Relaxed structures: I4/mmm NbGa3(001) on P63/mmc Ta3AlC2(0001)

3 cells of NbGa3(001) on 5 of Ta3AlC2(0001), with [110] along [1-100]; the film is strained by −0.1% and −3.9% in the plane and +1.1% along its normal. The learned potential PET-MAD placed the film on the substrate, for up to three pairs of terminations. DFT then relaxed up to 6 Å on each side of the interface, with the rest of the substrate held and the rest of the film rigid, and the same atoms of each slab alone.

The interface (10 Al, 20 C, 27 Ga, 9 Nb and 30 Ta atoms), relaxed in r2SCAN+rVV10:
96
Lattice="0 5.337 0 -7.7032 -2.6685 0 0 0 44.8" pbc="T T F"
Al -6.162 -0.006 7.165
Al -3.081 -0.006 7.165
Al -4.622 2.662 7.165
Al -1.541 2.662 7.165
Al 0 5.331 7.165
Ta -4.625 -0.888 9.361
Ta -6.166 1.78 9.361
Ta -3.085 1.78 9.361
Ta -0.003 1.78 9.361
Ta -1.544 4.449 9.361
C -6.164 -1.779 10.605
C -4.624 0.889 10.605
C -1.542 0.889 10.605
C -3.083 3.558 10.605
C -0.002 3.558 10.605
Ta -6.163 0 11.916
Ta -3.081 0 11.916
Ta 0 0 11.916
Ta -4.622 2.668 11.916
Ta -1.541 2.668 11.916
C -4.622 -0.89 13.224
C -6.163 1.779 13.224
C -3.081 1.779 13.224
C 0 1.779 13.224
C -1.541 4.447 13.224
Ta -6.163 -1.779 14.492
Ta -4.622 0.889 14.492
Ta -1.541 0.89 14.492
Ta -3.081 3.558 14.492
Ta 0 3.558 14.492
Al -6.163 0 16.705
Al -3.081 0 16.705
Al 0 0 16.705
Al -4.622 2.668 16.705
Al -1.541 2.668 16.705
Ta -6.163 -1.779 18.918
Ta -4.622 0.889 18.918
Ta -1.541 0.89 18.918
Ta -3.081 3.558 18.918
Ta 0 3.558 18.918
C -4.625 -0.885 20.177
C -6.165 1.781 20.182
C -3.084 1.782 20.18
C -0.004 1.78 20.176
C -1.541 4.45 20.18
Ta -6.17 0.005 21.504
Ta -3.08 0.008 21.499
Ta -0.004 0.01 21.489
Ta -4.628 2.683 21.497
Ta -1.543 2.676 21.494
C -6.165 -1.758 22.81
C -7.692 0.89 22.8
C -4.627 0.893 22.794
C -1.56 0.889 22.798
C -3.083 3.575 22.804
Ta -1.5 4.396 24.05
Ta -4.618 -0.856 24.059
Ta -0.055 1.728 24.057
Ta -6.151 1.798 24.061
Ta -3.109 1.8 24.06
Ga -2.11 0.441 26.235
Ga -7.25 0.464 26.237
Ga -4.673 2.986 26.207
Nb -7.234 -2.253 26.641
Nb -2.113 3.078 26.636
Nb -4.685 0.419 26.695
Ga -5.957 -0.912 28.785
Ga -3.395 -0.906 28.785
Ga -0.821 1.708 28.788
Ga -5.96 1.763 28.796
Ga -3.392 1.765 28.79
Ga -0.827 4.379 28.785
Ga -7.243 -2.252 30.979
Nb -7.246 0.417 31.03
Ga -4.677 0.406 30.978
Nb -2.108 0.416 31.029
Nb -4.676 3.072 31.044
Ga -2.11 3.084 30.977
Ga -5.96 -0.922 33.24
Ga -3.391 -0.922 33.239
Ga -5.959 1.747 33.239
Ga -3.393 1.747 33.24
Ga -0.824 1.747 33.239
Ga -0.825 4.415 33.24
Nb -7.245 -2.257 35.356
Nb -4.677 0.412 35.356
Nb -2.109 3.08 35.356
Ga -7.245 0.412 35.587
Ga -2.11 0.412 35.587
Ga -4.677 3.081 35.587
Ga -5.961 -0.923 37.744
Ga -3.394 1.746 37.744
Ga -0.826 4.414 37.744
Ga -3.396 -0.918 37.751
Ga -5.964 1.751 37.751
Ga -0.828 1.751 37.751

The strained slab of I4/mmm NbGa3(001) alone (27 Ga and 9 Nb atoms), relaxed in r2SCAN+rVV10:
36
Lattice="0 5.337 0 -7.7032 -2.6685 0 0 0 25.6" pbc="T T F"
Ga -7.237 0.427 7.08
Ga -2.102 0.427 7.085
Ga -4.669 3.097 7.084
Nb -7.237 -2.24 7.615
Nb -4.669 0.429 7.614
Nb -2.101 3.096 7.614
Ga -5.953 -0.904 9.673
Ga -3.385 -0.905 9.69
Ga -5.952 1.763 9.689
Ga -3.385 1.763 9.673
Ga -0.817 1.763 9.689
Ga -0.817 4.43 9.673
Ga -7.237 -2.24 11.86
Ga -4.669 0.428 11.86
Ga -2.102 3.097 11.86
Nb -7.237 0.428 11.957
Nb -2.102 0.428 11.959
Nb -4.669 3.097 11.958
Ga -5.953 -0.905 14.15
Ga -3.385 -0.905 14.149
Ga -5.952 1.763 14.149
Ga -3.386 1.763 14.15
Ga -0.817 1.763 14.149
Ga -0.818 4.432 14.15
Nb -7.238 -2.241 16.265
Nb -4.67 0.428 16.265
Nb -2.102 3.096 16.265
Ga -7.238 0.429 16.496
Ga -2.103 0.429 16.496
Ga -4.67 3.097 16.496
Ga -5.954 -0.907 18.654
Ga -3.389 -0.901 18.66
Ga -5.957 1.767 18.66
Ga -3.387 1.762 18.654
Ga -0.821 1.767 18.66
Ga -0.819 4.431 18.654

The interface (10 Al, 20 C, 27 Ga, 9 Nb and 30 Ta atoms), relaxed in r2SCAN+rVV10:
96
Lattice="0 5.337 0 -7.7032 -2.6685 0 0 0 44.8" pbc="T T F"
Al -6.162 -0.006 7.215
Al -3.081 -0.006 7.215
Al -4.622 2.662 7.215
Al -1.541 2.662 7.215
Al 0 5.331 7.215
Ta -4.625 -0.888 9.411
Ta -6.166 1.78 9.411
Ta -3.085 1.78 9.411
Ta -0.003 1.78 9.411
Ta -1.544 4.449 9.411
C -6.164 -1.779 10.655
C -4.624 0.889 10.655
C -1.542 0.889 10.655
C -3.083 3.558 10.655
C -0.002 3.558 10.655
Ta -6.163 0 11.967
Ta -3.081 0 11.967
Ta 0 0 11.967
Ta -4.622 2.668 11.967
Ta -1.541 2.668 11.967
C -4.622 -0.89 13.274
C -6.163 1.779 13.274
C -3.081 1.779 13.274
C 0 1.779 13.274
C -1.541 4.447 13.274
Ta -6.163 -1.779 14.542
Ta -4.622 0.889 14.542
Ta -1.541 0.89 14.542
Ta -3.081 3.558 14.542
Ta 0 3.558 14.542
Al -6.163 0 16.755
Al -3.081 0 16.755
Al 0 0 16.755
Al -4.622 2.668 16.755
Al -1.541 2.668 16.755
Ta -6.163 -1.779 18.968
Ta -4.622 0.889 18.968
Ta -1.541 0.89 18.968
Ta -3.081 3.558 18.968
Ta 0 3.558 18.968
C -4.629 -0.886 20.23
C -6.165 1.778 20.229
C -3.084 1.781 20.226
C -0.003 1.778 20.23
C -1.54 4.452 20.23
Ta -6.182 0.005 21.549
Ta -3.086 0.009 21.525
Ta -4.626 2.665 21.539
Ta -1.546 2.666 21.544
Ta -7.694 -2.664 21.554
C -4.618 0.905 22.842
C -1.558 0.908 22.839
C -6.179 -1.772 22.862
C -7.692 0.895 22.862
C -3.084 3.552 22.85
Ta -4.616 -0.887 24.032
Ta -1.549 4.455 24.034
Ta -0.05 1.784 24.149
Ta -6.125 1.781 24.151
Ta -3.086 1.763 24.186
Ga -6.946 -2.205 26.449
Ga -4.434 0.443 26.379
Ga -1.767 0.448 26.373
Ga -4.43 3.111 26.369
Ga -1.77 3.111 26.36
Ga -6.95 0.463 26.453
Nb -3.101 1.782 28.493
Nb -5.655 -0.877 28.608
Ga -3.105 -0.887 28.568
Ga -5.68 1.791 28.604
Ga -0.525 1.794 28.6
Nb -0.555 4.465 28.597
Ga -6.955 -2.215 30.807
Ga -6.956 0.453 30.808
Ga -4.385 0.452 30.8
Ga -1.82 0.451 30.803
Ga -4.386 3.12 30.805
Ga -1.822 3.119 30.801
Nb -3.103 -0.883 32.946
Nb -5.67 1.786 32.946
Nb -0.535 1.786 32.946
Ga -5.671 -0.883 33.104
Ga -3.103 1.786 33.104
Ga -0.535 4.454 33.104
Ga -6.953 -2.217 35.24
Ga -6.953 0.453 35.238
Ga -4.386 0.452 35.24
Ga -1.817 0.453 35.238
Ga -4.385 3.122 35.238
Ga -1.818 3.12 35.24
Nb -5.67 -0.884 37.288
Nb -3.103 1.784 37.288
Nb -0.535 4.453 37.288
Ga -3.1 -0.888 37.678
Ga -5.668 1.78 37.678
Ga -0.533 1.78 37.678

The strained slab of I4/mmm NbGa3(001) alone (27 Ga and 9 Nb atoms), relaxed in r2SCAN+rVV10:
36
Lattice="0 5.337 0 -7.7032 -2.6685 0 0 0 25.6" pbc="T T F"
Ga -6.935 -2.254 7.131
Ga -6.934 0.416 7.128
Ga -4.359 0.414 7.136
Ga -4.36 3.082 7.126
Ga -1.796 0.415 7.181
Ga -1.796 3.083 7.163
Ga -3.081 -0.924 9.312
Ga -5.647 1.749 9.281
Ga -0.51 1.751 9.309
Nb -5.648 -0.92 9.501
Nb -3.08 1.746 9.514
Nb -0.511 4.417 9.514
Ga -6.929 -2.256 11.671
Ga -6.93 0.414 11.677
Ga -4.364 0.414 11.671
Ga -1.795 0.414 11.68
Ga -4.364 3.082 11.678
Ga -1.795 3.083 11.674
Nb -3.08 -0.921 13.845
Nb -5.647 1.748 13.845
Nb -0.512 1.748 13.845
Ga -5.648 -0.921 14.003
Ga -3.08 1.748 14.003
Ga -0.512 4.416 14.003
Ga -6.93 -2.255 16.139
Ga -6.93 0.415 16.137
Ga -4.363 0.414 16.139
Ga -1.794 0.415 16.137
Ga -4.362 3.084 16.137
Ga -1.795 3.082 16.139
Nb -5.648 -0.922 18.186
Nb -3.08 1.746 18.186
Nb -0.512 4.415 18.186
Ga -3.078 -0.926 18.577
Ga -5.645 1.742 18.577
Ga -0.51 1.742 18.577
